Relaxed structures from a DFT study of Cd at the Σ7 (321)[-111] symmetric tilt grain boundary in fcc Al

They can include metastable forms and reference structures, such as a clean host or a free molecule. Learned potentials proposed many of the starting structures, and made any amorphous part.

A periodic cell (Al207Cd), relaxed in r2SCAN with the first 28 atoms held:
208
Lattice="9.2253 -4.3147 0 9.2253 8.6294 0 0 0 28.6391" pbc="T T T"
Al 3.16 0 0.498
Al 10.078 0 0.498
Al 7.772 4.315 0.498
Al 14.691 4.314 0.498
Al 10.19 -2.713 0.655
Al 7.884 1.602 0.655
Al 14.803 1.602 0.655
Al 12.497 5.917 0.655
Al 7.652 -1.274 1.023
Al 5.346 3.041 1.023
Al 12.265 3.041 1.023
Al 9.959 7.356 1.023
Al 5.524 0.343 1.956
Al 12.442 0.342 1.956
Al 10.136 4.657 1.956
Al 17.055 4.657 1.956
Al 3.689 -1.026 26.801
Al 10.607 -1.027 26.801
Al 8.301 3.288 26.801
Al 15.22 3.288 26.801
Al 6.038 -2.318 27.451
Al 3.732 1.997 27.451
Al 10.65 1.996 27.451
Al 8.344 6.311 27.451
Al 5.859 0.366 27.942
Al 12.777 0.365 27.942
Al 10.471 4.68 27.942
Al 17.39 4.68 27.942
Al 5.516 -2.417 2.422
Al 3.21 1.897 2.425
Al 10.128 1.898 2.423
Al 7.823 6.212 2.424
Al 3.199 -0.974 2.985
Al 10.119 -0.975 2.986
Al 7.812 3.34 2.985
Al 14.731 3.34 2.985
Al 0.927 0.581 3.414
Al 7.846 0.582 3.415
Al 5.54 4.896 3.414
Al 12.459 4.896 3.414
Al 7.834 -2.15 3.998
Al 5.527 2.165 3.999
Al 12.445 2.165 3.998
Al 10.139 6.48 3.998
Al 5.526 -0.612 4.57
Al 12.445 -0.612 4.571
Al 10.138 3.703 4.571
Al 17.058 3.703 4.57
Al 3.22 0.916 5.075
Al 10.139 0.917 5.074
Al 7.832 5.23 5.075
Al 14.752 5.231 5.072
Al 10.14 -1.87 5.621
Al 7.832 2.445 5.621
Al 14.751 2.445 5.618
Al 12.444 6.761 5.62
Al 0.924 -0.314 6.141
Al 7.843 -0.312 6.143
Al 5.537 4.001 6.142
Al 12.455 4.002 6.14
Al 7.834 -3.089 6.683
Al 5.527 1.224 6.684
Al 12.445 1.226 6.684
Al 10.138 5.539 6.683
Al 5.535 -1.55 7.216
Al 3.23 2.763 7.218
Al 10.147 2.764 7.218
Al 7.841 7.078 7.215
Al 14.759 4.304 7.748
Al 3.228 -0.013 7.756
Al 10.148 -0.014 7.755
Al 7.84 4.3 7.757
Al 10.149 -2.796 8.287
Al 7.841 1.519 8.291
Al 14.759 1.518 8.284
Al 12.451 5.835 8.286
Al 7.854 -1.252 8.827
Al 5.548 3.061 8.824
Al 12.464 3.062 8.823
Al 10.159 7.377 8.822
Al 5.535 0.283 9.37
Al 12.453 0.284 9.366
Al 10.144 4.598 9.368
Al 17.069 4.6 9.365
Al 5.541 -2.454 9.871
Al 3.237 1.856 9.873
Al 10.153 1.856 9.873
Al 7.848 6.172 9.868
Al 3.252 -0.951 10.436
Al 10.171 -0.955 10.436
Al 7.865 3.36 10.446
Al 14.784 3.374 10.415
Al 0.918 0.573 10.935
Al 7.836 0.571 10.945
Al 5.528 4.883 10.933
Al 12.445 4.889 10.933
Al 7.85 -2.18 11.488
Al 5.552 2.122 11.487
Al 12.468 2.134 11.489
Al 10.16 6.45 11.485
Al 5.528 -0.583 12.224
Al 12.456 -0.595 12.189
Al 10.148 3.728 12.205
Al 17.085 3.747 12.205
Al 3.243 0.979 12.463
Al 10.171 0.975 12.46
Al 7.87 5.305 12.457
Al 14.776 5.301 12.464
Al 14.786 2.354 13.032
Al 10.126 -2.023 13.105
Al 7.839 2.285 13.128
Al 12.424 6.615 13.103
Al 1.051 -0.404 13.618
Al 7.962 -0.414 13.617
Al 5.688 3.886 13.596
Al 12.572 3.938 13.614
Al 3.713 -0.037 14.826
Al 10.543 -0.033 14.843
Al 8.283 4.319 14.834
Al 15.24 4.299 14.835
Al 3.572 2.66 14.93
Al 10.458 2.72 14.935
Al 5.919 -1.616 14.976
Al 8.217 7.031 14.977
Cd 13.064 1.297 15.172
Al 8.457 -3.043 15.319
Al 6.132 1.273 15.307
Al 10.747 5.59 15.318
Al 8.234 -0.356 16.29
Al 1.348 -0.342 16.281
Al 5.958 3.944 16.289
Al 12.879 4.011 16.292
Al 10.58 -1.909 16.769
Al 8.264 2.4 16.753
Al 15.209 2.43 16.794
Al 12.885 6.732 16.768
Al 3.681 0.972 17.308
Al 10.575 0.959 17.333
Al 8.291 5.285 17.316
Al 15.214 5.288 17.323
Al 10.561 3.717 17.739
Al 5.943 -0.592 17.762
Al 12.863 -0.603 17.778
Al 17.492 3.729 17.757
Al 8.277 -2.173 18.342
Al 5.97 2.135 18.344
Al 10.583 6.454 18.333
Al 12.882 2.153 18.353
Al 1.36 0.597 18.909
Al 8.27 0.599 18.911
Al 5.962 4.916 18.902
Al 12.89 4.922 18.917
Al 3.665 -0.926 19.422
Al 10.579 -0.931 19.428
Al 8.277 3.387 19.411
Al 15.199 3.394 19.427
Al 5.975 -2.454 19.964
Al 3.668 1.856 19.963
Al 10.58 1.86 19.969
Al 8.279 6.173 19.958
Al 5.965 0.298 20.49
Al 12.883 0.3 20.492
Al 10.578 4.613 20.479
Al 17.5 4.614 20.487
Al 8.284 -1.241 21.03
Al 5.979 3.074 21.025
Al 12.897 3.076 21.029
Al 10.593 7.387 21.025
Al 10.588 -2.785 21.561
Al 8.279 1.533 21.559
Al 15.2 1.532 21.557
Al 12.893 5.847 21.561
Al 3.673 -0.008 22.101
Al 10.589 -0.007 22.105
Al 8.284 4.308 22.095
Al 15.204 4.308 22.103
Al 5.981 -1.545 22.634
Al 3.676 2.77 22.633
Al 10.593 2.773 22.632
Al 8.287 7.086 22.63
Al 8.276 -3.086 23.169
Al 5.97 1.229 23.17
Al 12.889 1.23 23.171
Al 10.582 5.543 23.168
Al 1.379 -0.311 23.717
Al 8.297 -0.309 23.718
Al 5.991 4.005 23.716
Al 12.911 4.006 23.718
Al 10.598 -1.887 24.213
Al 8.29 2.429 24.212
Al 15.209 2.428 24.213
Al 12.904 6.742 24.213
Al 3.663 0.923 24.788
Al 10.581 0.925 24.788
Al 8.274 5.238 24.787
Al 15.193 5.239 24.788
Al 6.01 -0.601 25.282
Al 12.929 -0.6 25.281
Al 10.622 3.715 25.281
Al 17.541 3.715 25.281
Al 8.298 -2.166 25.834
Al 5.993 2.148 25.833
Al 12.911 2.148 25.834
Al 10.604 6.463 25.834
Al 1.395 0.542 26.579
Al 8.313 0.541 26.575
Al 6.007 4.856 26.578
Al 12.926 4.857 26.578

A periodic cell (Al207Cd), relaxed in r2SCAN with the first 28 atoms held:
208
Lattice="9.2253 -4.3147 0 9.2253 8.6294 0 0 0 28.6391" pbc="T T T"
Al 3.16 0 0.498
Al 10.078 0 0.498
Al 7.772 4.315 0.498
Al 14.691 4.314 0.498
Al 10.19 -2.713 0.655
Al 7.884 1.602 0.655
Al 14.803 1.602 0.655
Al 12.497 5.917 0.655
Al 7.652 -1.274 1.023
Al 5.346 3.041 1.023
Al 12.265 3.041 1.023
Al 9.959 7.356 1.023
Al 5.524 0.343 1.956
Al 12.442 0.342 1.956
Al 10.136 4.657 1.956
Al 17.055 4.657 1.956
Al 3.689 -1.026 26.801
Al 10.607 -1.027 26.801
Al 8.301 3.288 26.801
Al 15.22 3.288 26.801
Al 6.038 -2.318 27.451
Al 3.732 1.997 27.451
Al 10.65 1.996 27.451
Al 8.344 6.311 27.451
Al 5.859 0.366 27.942
Al 12.777 0.365 27.942
Al 10.471 4.68 27.942
Al 17.39 4.68 27.942
Al 5.514 -2.418 2.423
Al 3.207 1.897 2.423
Al 10.127 1.899 2.422
Al 7.819 6.213 2.422
Al 3.195 -0.974 2.985
Al 10.114 -0.976 2.984
Al 7.807 3.341 2.985
Al 14.727 3.342 2.986
Al 0.922 0.582 3.416
Al 7.842 0.582 3.415
Al 5.535 4.897 3.416
Al 12.455 4.897 3.415
Al 7.826 -2.15 3.998
Al 5.519 2.167 3.998
Al 12.44 2.166 3.999
Al 10.132 6.481 3.998
Al 5.519 -0.612 4.57
Al 12.436 -0.612 4.571
Al 10.131 3.704 4.569
Al 17.049 3.704 4.572
Al 3.21 0.916 5.075
Al 10.131 0.917 5.072
Al 7.822 5.232 5.073
Al 14.743 5.231 5.076
Al 10.128 -1.87 5.619
Al 7.822 2.447 5.618
Al 14.741 2.447 5.623
Al 12.436 6.761 5.619
Al 0.912 -0.313 6.142
Al 7.832 -0.313 6.14
Al 5.523 4.004 6.143
Al 12.446 4.004 6.143
Al 7.819 -3.09 6.684
Al 5.512 1.226 6.683
Al 12.434 1.226 6.686
Al 10.127 5.543 6.679
Al 5.522 -1.55 7.216
Al 3.212 2.765 7.218
Al 10.135 2.766 7.212
Al 7.827 7.08 7.218
Al 10.132 -0.015 7.749
Al 3.212 -0.011 7.757
Al 7.824 4.305 7.751
Al 14.746 4.302 7.76
Al 10.128 -2.798 8.284
Al 7.822 1.52 8.28
Al 14.743 1.522 8.292
Al 12.439 5.838 8.285
Al 7.835 -1.252 8.819
Al 5.524 3.066 8.824
Al 12.452 3.063 8.827
Al 10.143 7.378 8.826
Al 5.512 0.286 9.368
Al 12.434 0.285 9.374
Al 10.129 4.604 9.353
Al 17.045 4.599 9.373
Al 5.524 -2.452 9.871
Al 3.212 1.857 9.873
Al 10.132 1.853 9.855
Al 7.828 6.174 9.873
Al 10.151 -0.961 10.423
Al 3.235 -0.946 10.444
Al 7.836 3.365 10.422
Al 14.77 3.366 10.452
Al 0.889 0.566 10.935
Al 7.802 0.574 10.926
Al 5.505 4.891 10.945
Al 12.434 4.898 10.932
Al 7.83 -2.171 11.484
Al 5.514 2.14 11.488
Al 12.446 2.137 11.497
Al 10.139 6.451 11.495
Al 10.127 3.721 12.109
Al 5.513 -0.563 12.239
Al 12.426 -0.578 12.236
Al 17.044 3.739 12.24
Al 10.131 0.95 12.427
Al 3.218 0.994 12.47
Al 7.844 5.297 12.459
Al 14.77 5.325 12.464
Al 10.084 -2.033 13.091
Al 7.79 2.312 13.075
Al 14.713 2.285 13.131
Al 12.412 6.626 13.111
Al 1.048 -0.399 13.624
Al 7.965 -0.386 13.615
Al 5.65 3.909 13.624
Al 12.613 3.96 13.6
Al 10.659 -0.077 14.812
Al 3.738 -0.017 14.826
Al 8.243 4.323 14.841
Al 15.272 4.302 14.817
Cd 10.487 2.693 14.895
Al 5.937 -1.611 14.982
Al 3.64 2.684 14.996
Al 8.245 7.028 14.986
Al 8.473 -3.036 15.335
Al 6.184 1.272 15.312
Al 13.104 1.235 15.362
Al 10.763 5.638 15.356
Al 1.371 -0.325 16.289
Al 8.288 -0.342 16.28
Al 5.962 3.947 16.303
Al 12.924 3.993 16.284
Al 10.6 -1.907 16.777
Al 8.263 2.415 16.81
Al 15.224 2.403 16.75
Al 12.912 6.732 16.765
Al 10.605 0.944 17.334
Al 3.699 0.965 17.321
Al 8.319 5.28 17.328
Al 15.237 5.283 17.314
Al 5.974 -0.589 17.752
Al 12.881 -0.596 17.765
Al 10.594 3.726 17.793
Al 17.506 3.723 17.754
Al 8.296 -2.172 18.335
Al 12.904 2.142 18.32
Al 10.607 6.461 18.337
Al 5.976 2.137 18.36
Al 1.376 0.596 18.916
Al 8.289 0.593 18.919
Al 5.986 4.918 18.908
Al 12.913 4.92 18.91
Al 3.686 -0.929 19.421
Al 10.6 -0.934 19.431
Al 8.293 3.39 19.435
Al 15.214 3.386 19.409
Al 5.992 -2.456 19.959
Al 3.681 1.854 19.969
Al 10.602 1.855 19.968
Al 8.299 6.175 19.962
Al 5.978 0.295 20.493
Al 12.9 0.299 20.483
Al 10.597 4.618 20.492
Al 17.513 4.613 20.484
Al 8.298 -1.245 21.032
Al 5.991 3.074 21.033
Al 12.914 3.073 21.022
Al 10.608 7.387 21.028
Al 10.6 -2.786 21.564
Al 8.292 1.53 21.566
Al 15.213 1.533 21.556
Al 12.909 5.848 21.561
Al 3.684 -0.01 22.102
Al 10.604 -0.01 22.104
Al 8.297 4.309 22.103
Al 15.217 4.307 22.096
Al 5.992 -1.546 22.633
Al 3.686 2.77 22.634
Al 10.606 2.771 22.635
Al 8.299 7.086 22.632
Al 8.286 -3.088 23.171
Al 5.979 1.228 23.173
Al 12.899 1.228 23.169
Al 10.593 5.544 23.172
Al 1.387 -0.312 23.718
Al 8.305 -0.311 23.721
Al 5.999 4.005 23.718
Al 12.919 4.004 23.715
Al 10.605 -1.889 24.215
Al 8.298 2.428 24.215
Al 15.217 2.427 24.213
Al 12.911 6.742 24.215
Al 3.669 0.922 24.788
Al 10.588 0.923 24.789
Al 8.28 5.239 24.788
Al 15.2 5.237 24.787
Al 6.014 -0.6 25.283
Al 12.934 -0.6 25.282
Al 10.627 3.715 25.282
Al 17.546 3.714 25.282
Al 8.301 -2.167 25.835
Al 5.995 2.148 25.834
Al 12.914 2.148 25.834
Al 10.607 6.463 25.835
Al 1.396 0.541 26.578
Al 8.315 0.541 26.581
Al 6.01 4.859 26.576
Al 12.927 4.857 26.577

A periodic cell (Al207Cd), relaxed in r2SCAN with the first 28 atoms held:
208
Lattice="9.2253 -4.3147 0 9.2253 8.6294 0 0 0 28.6391" pbc="T T T"
Al 3.16 0 0.498
Al 10.078 0 0.498
Al 7.772 4.315 0.498
Al 14.691 4.314 0.498
Al 10.19 -2.713 0.655
Al 7.884 1.602 0.655
Al 14.803 1.602 0.655
Al 12.497 5.917 0.655
Al 7.652 -1.274 1.023
Al 5.346 3.041 1.023
Al 12.265 3.041 1.023
Al 9.959 7.356 1.023
Al 5.524 0.343 1.956
Al 12.442 0.342 1.956
Al 10.136 4.657 1.956
Al 17.055 4.657 1.956
Al 3.689 -1.026 26.801
Al 10.607 -1.027 26.801
Al 8.301 3.288 26.801
Al 15.22 3.288 26.801
Al 6.038 -2.318 27.451
Al 3.732 1.997 27.451
Al 10.65 1.996 27.451
Al 8.344 6.311 27.451
Al 5.859 0.366 27.942
Al 12.777 0.365 27.942
Al 10.471 4.68 27.942
Al 17.39 4.68 27.942
Al 5.514 -2.416 2.422
Al 3.208 1.897 2.423
Al 10.127 1.897 2.422
Al 7.82 6.211 2.423
Al 3.197 -0.974 2.985
Al 10.116 -0.976 2.984
Al 7.808 3.341 2.984
Al 14.729 3.339 2.985
Al 0.925 0.582 3.416
Al 7.843 0.582 3.414
Al 5.537 4.896 3.415
Al 12.456 4.897 3.414
Al 7.828 -2.148 3.998
Al 5.521 2.166 4
Al 12.442 2.165 3.998
Al 10.134 6.481 3.998
Al 5.52 -0.611 4.57
Al 12.44 -0.614 4.573
Al 10.132 3.703 4.57
Al 17.053 3.702 4.57
Al 3.214 0.917 5.077
Al 10.133 0.916 5.073
Al 7.825 5.231 5.074
Al 14.745 5.23 5.074
Al 10.132 -1.869 5.622
Al 7.823 2.446 5.62
Al 14.745 2.444 5.62
Al 12.437 6.762 5.62
Al 0.917 -0.312 6.141
Al 7.835 -0.311 6.142
Al 5.529 4 6.145
Al 12.448 4.002 6.14
Al 7.825 -3.089 6.682
Al 5.516 1.227 6.688
Al 12.438 1.225 6.685
Al 10.129 5.54 6.681
Al 5.525 -1.549 7.217
Al 3.219 2.764 7.224
Al 10.138 2.762 7.214
Al 7.832 7.078 7.212
Al 3.218 -0.009 7.761
Al 10.135 -0.013 7.76
Al 7.83 4.302 7.754
Al 14.753 4.3 7.752
Al 10.133 -2.794 8.292
Al 7.828 1.523 8.288
Al 14.751 1.518 8.287
Al 12.441 5.835 8.283
Al 7.839 -1.246 8.816
Al 5.533 3.061 8.833
Al 12.459 3.065 8.817
Al 10.15 7.378 8.812
Al 5.519 0.287 9.374
Al 12.441 0.289 9.372
Al 10.137 4.593 9.357
Al 17.056 4.598 9.366
Al 5.522 -2.461 9.863
Al 3.212 1.864 9.889
Al 10.143 1.863 9.868
Al 7.836 6.171 9.868
Al 3.238 -0.952 10.44
Al 10.154 -0.942 10.444
Al 7.854 3.368 10.436
Al 14.78 3.36 10.435
Al 0.896 0.559 10.939
Al 7.821 0.582 10.939
Al 5.512 4.886 10.943
Al 12.443 4.883 10.933
Al 7.813 -2.166 11.46
Al 5.525 2.137 11.501
Al 12.458 2.143 11.482
Al 10.159 6.428 11.455
Al 5.512 -0.587 12.211
Al 12.432 -0.565 12.245
Al 10.142 3.747 12.23
Al 17.065 3.726 12.212
Al 3.226 0.978 12.473
Al 10.15 1.025 12.468
Al 7.85 5.305 12.464
Al 14.785 5.288 12.459
Al 7.801 2.338 13.099
Al 14.733 2.298 13.109
Al 12.463 6.581 13.115
Cd 9.97 -2.184 13.341
Al 7.909 -0.314 13.612
Al 5.657 3.928 13.621
Al 12.583 3.895 13.621
Al 10.292 8.032 13.642
Al 3.722 -0.02 14.827
Al 10.678 0.025 14.824
Al 8.331 4.304 14.831
Al 15.212 4.296 14.833
Al 5.923 -1.607 14.976
Al 3.645 2.709 15
Al 10.538 2.724 14.994
Al 8.183 7.013 14.988
Al 13.09 1.285 15.333
Al 6.15 1.278 15.356
Al 10.757 5.588 15.362
Al 8.338 -3.106 15.605
Al 1.359 -0.337 16.291
Al 8.282 -0.338 16.274
Al 5.973 3.976 16.286
Al 12.883 3.971 16.29
Al 10.596 -1.891 16.754
Al 8.289 2.413 16.763
Al 15.202 2.413 16.78
Al 12.907 6.722 16.762
Al 3.687 0.969 17.314
Al 10.61 0.971 17.32
Al 8.307 5.282 17.318
Al 15.21 5.275 17.335
Al 5.965 -0.589 17.752
Al 12.884 -0.588 17.756
Al 10.576 3.723 17.763
Al 17.5 3.699 17.8
Al 5.981 2.144 18.333
Al 12.898 2.142 18.34
Al 10.599 6.457 18.335
Al 8.287 -2.164 18.355
Al 1.374 0.604 18.911
Al 8.288 0.599 18.902
Al 5.981 4.914 18.911
Al 12.896 4.914 18.913
Al 3.68 -0.928 19.416
Al 10.598 -0.926 19.416
Al 8.29 3.385 19.416
Al 15.204 3.386 19.428
Al 5.986 -2.456 19.964
Al 3.681 1.859 19.958
Al 10.597 1.857 19.962
Al 8.294 6.163 19.969
Al 5.978 0.298 20.481
Al 12.896 0.299 20.485
Al 10.59 4.613 20.487
Al 17.51 4.614 20.493
Al 8.298 -1.238 21.034
Al 5.991 3.071 21.027
Al 12.908 3.071 21.029
Al 10.605 7.388 21.027
Al 10.599 -2.783 21.56
Al 8.292 1.531 21.559
Al 15.208 1.53 21.562
Al 12.903 5.846 21.56
Al 3.684 -0.009 22.099
Al 10.602 -0.008 22.099
Al 8.295 4.304 22.103
Al 15.213 4.307 22.1
Al 5.989 -1.543 22.633
Al 3.684 2.77 22.631
Al 10.603 2.769 22.633
Al 8.296 7.084 22.635
Al 8.284 -3.087 23.172
Al 5.978 1.228 23.17
Al 12.895 1.229 23.171
Al 10.591 5.542 23.17
Al 1.386 -0.311 23.716
Al 8.305 -0.31 23.717
Al 5.998 4.004 23.717
Al 12.917 4.004 23.717
Al 10.603 -1.887 24.214
Al 8.296 2.426 24.214
Al 15.215 2.428 24.214
Al 12.91 6.743 24.213
Al 3.667 0.923 24.787
Al 10.586 0.923 24.787
Al 8.279 5.237 24.788
Al 15.198 5.238 24.787
Al 6.014 -0.599 25.281
Al 12.933 -0.6 25.281
Al 10.626 3.714 25.28
Al 17.546 3.714 25.282
Al 8.301 -2.167 25.833
Al 5.995 2.147 25.833
Al 12.913 2.149 25.834
Al 10.607 6.463 25.833
Al 1.395 0.542 26.576
Al 8.314 0.542 26.578
Al 6.009 4.857 26.577
Al 12.927 4.856 26.579

A periodic cell (Al207Cd), relaxed in r2SCAN with the first 28 atoms held:
208
Lattice="9.2253 -4.3147 0 9.2253 8.6294 0 0 0 28.6391" pbc="T T T"
Al 3.16 0 0.498
Al 10.078 0 0.498
Al 7.772 4.315 0.498
Al 14.691 4.314 0.498
Al 10.19 -2.713 0.655
Al 7.884 1.602 0.655
Al 14.803 1.602 0.655
Al 12.497 5.917 0.655
Al 7.652 -1.274 1.023
Al 5.346 3.041 1.023
Al 12.265 3.041 1.023
Al 9.959 7.356 1.023
Al 5.524 0.343 1.956
Al 12.442 0.342 1.956
Al 10.136 4.657 1.956
Al 17.055 4.657 1.956
Al 3.689 -1.026 26.801
Al 10.607 -1.027 26.801
Al 8.301 3.288 26.801
Al 15.22 3.288 26.801
Al 6.038 -2.318 27.451
Al 3.732 1.997 27.451
Al 10.65 1.996 27.451
Al 8.344 6.311 27.451
Al 5.859 0.366 27.942
Al 12.777 0.365 27.942
Al 10.471 4.68 27.942
Al 17.39 4.68 27.942
Al 5.512 -2.415 2.421
Al 3.206 1.898 2.422
Al 10.123 1.9 2.422
Al 7.819 6.213 2.422
Al 3.192 -0.972 2.984
Al 10.112 -0.972 2.985
Al 7.806 3.345 2.987
Al 14.725 3.342 2.984
Al 0.92 0.585 3.416
Al 7.838 0.587 3.417
Al 5.533 4.9 3.418
Al 12.452 4.901 3.416
Al 7.822 -2.145 3.997
Al 5.517 2.169 3.999
Al 12.436 2.17 3.995
Al 10.129 6.483 3.997
Al 5.513 -0.607 4.571
Al 12.434 -0.607 4.57
Al 10.126 3.708 4.572
Al 17.047 3.705 4.571
Al 3.207 0.92 5.074
Al 10.125 0.922 5.076
Al 7.82 5.235 5.079
Al 14.738 5.235 5.074
Al 10.122 -1.865 5.617
Al 7.817 2.453 5.626
Al 14.739 2.45 5.62
Al 12.429 6.765 5.617
Al 0.908 -0.308 6.141
Al 7.825 -0.305 6.143
Al 5.522 4.008 6.149
Al 12.44 4.009 6.14
Al 7.814 -3.082 6.683
Al 5.508 1.235 6.689
Al 12.426 1.234 6.681
Al 10.121 5.546 6.686
Al 5.514 -1.543 7.215
Al 3.207 2.771 7.209
Al 10.127 2.772 7.22
Al 7.825 7.087 7.218
Al 3.207 -0.009 7.75
Al 10.122 -0.005 7.754
Al 7.821 4.311 7.766
Al 14.741 4.312 7.755
Al 10.119 -2.787 8.282
Al 7.816 1.532 8.294
Al 14.742 1.537 8.287
Al 12.431 5.842 8.281
Al 7.826 -1.242 8.82
Al 5.52 3.074 8.84
Al 12.446 3.078 8.818
Al 10.14 7.388 8.823
Al 12.428 0.298 9.348
Al 5.508 0.288 9.368
Al 10.126 4.605 9.374
Al 17.043 4.61 9.371
Al 3.199 1.848 9.849
Al 5.513 -2.45 9.87
Al 10.128 1.863 9.874
Al 7.83 6.189 9.877
Al 3.228 -0.95 10.433
Al 10.127 -0.944 10.435
Al 14.766 3.38 10.445
Al 7.851 3.376 10.458
Al 0.879 0.584 10.94
Al 7.8 0.582 10.94
Al 5.528 4.918 10.932
Al 12.42 4.911 10.94
Al 7.81 -2.16 11.486
Al 5.525 2.136 11.498
Al 12.432 2.194 11.466
Al 10.136 6.47 11.49
Al 5.506 -0.565 12.242
Al 10.117 3.776 12.263
Al 17.04 3.763 12.256
Cd 12.412 -0.534 12.372
Al 3.194 0.944 12.454
Al 10.087 1.052 12.483
Al 7.836 5.333 12.479
Al 14.747 5.316 12.471
Al 7.765 2.302 13.121
Al 14.702 2.3 13.123
Al 12.409 6.611 13.129
Al 10.002 -2.094 13.164
Al 1.039 -0.435 13.642
Al 7.948 -0.382 13.625
Al 12.576 3.919 13.626
Al 5.711 3.942 13.672
Al 3.731 0.003 14.828
Al 10.627 -0.043 14.825
Al 8.365 4.288 14.825
Al 15.253 4.295 14.823
Al 5.925 -1.615 14.983
Al 10.559 2.683 14.994
Al 8.222 7.001 14.994
Al 3.679 2.712 15.117
Al 10.777 5.577 15.344
Al 8.442 -3.077 15.403
Al 6.169 1.262 15.356
Al 13.075 1.262 15.402
Al 1.374 -0.356 16.293
Al 8.284 -0.361 16.289
Al 6.005 3.971 16.314
Al 12.903 3.968 16.288
Al 10.605 -1.916 16.767
Al 8.309 2.394 16.758
Al 15.222 2.408 16.769
Al 12.914 6.719 16.755
Al 3.7 0.944 17.342
Al 10.627 0.952 17.318
Al 8.325 5.275 17.318
Al 15.235 5.274 17.316
Al 5.975 -0.602 17.757
Al 12.902 -0.601 17.789
Al 10.592 3.713 17.755
Al 17.509 3.711 17.764
Al 8.298 -2.183 18.342
Al 5.997 2.129 18.341
Al 12.913 2.135 18.337
Al 10.61 6.448 18.337
Al 1.378 0.591 18.914
Al 8.299 0.591 18.907
Al 5.997 4.911 18.918
Al 12.911 4.907 18.906
Al 3.689 -0.942 19.422
Al 10.605 -0.937 19.422
Al 8.302 3.378 19.414
Al 15.218 3.38 19.417
Al 5.996 -2.466 19.959
Al 3.691 1.848 19.97
Al 10.609 1.85 19.957
Al 8.304 6.165 19.961
Al 5.988 0.29 20.486
Al 12.906 0.295 20.493
Al 10.6 4.606 20.484
Al 17.517 4.606 20.488
Al 8.304 -1.247 21.029
Al 6 3.067 21.03
Al 12.918 3.068 21.027
Al 10.612 7.38 21.028
Al 10.604 -2.79 21.561
Al 8.3 1.526 21.558
Al 15.219 1.528 21.562
Al 12.912 5.838 21.56
Al 3.689 -0.014 22.102
Al 10.608 -0.013 22.101
Al 8.302 4.301 22.1
Al 15.22 4.302 22.099
Al 5.997 -1.55 22.631
Al 3.69 2.766 22.635
Al 10.609 2.766 22.631
Al 8.303 7.08 22.633
Al 8.289 -3.091 23.17
Al 5.984 1.224 23.17
Al 12.901 1.225 23.171
Al 10.596 5.538 23.17
Al 1.39 -0.315 23.717
Al 8.31 -0.313 23.716
Al 6.004 4.001 23.717
Al 12.921 4.001 23.716
Al 10.607 -1.891 24.214
Al 8.301 2.424 24.213
Al 15.219 2.425 24.214
Al 12.914 6.737 24.214
Al 3.671 0.92 24.787
Al 10.589 0.921 24.787
Al 8.283 5.235 24.787
Al 15.202 5.235 24.785
Al 6.017 -0.603 25.28
Al 12.936 -0.602 25.282
Al 10.629 3.712 25.28
Al 17.548 3.712 25.281
Al 8.302 -2.169 25.832
Al 5.997 2.146 25.833
Al 12.915 2.147 25.833
Al 10.608 6.46 25.833
Al 1.396 0.541 26.576
Al 8.316 0.541 26.578
Al 6.009 4.856 26.578
Al 12.928 4.856 26.577
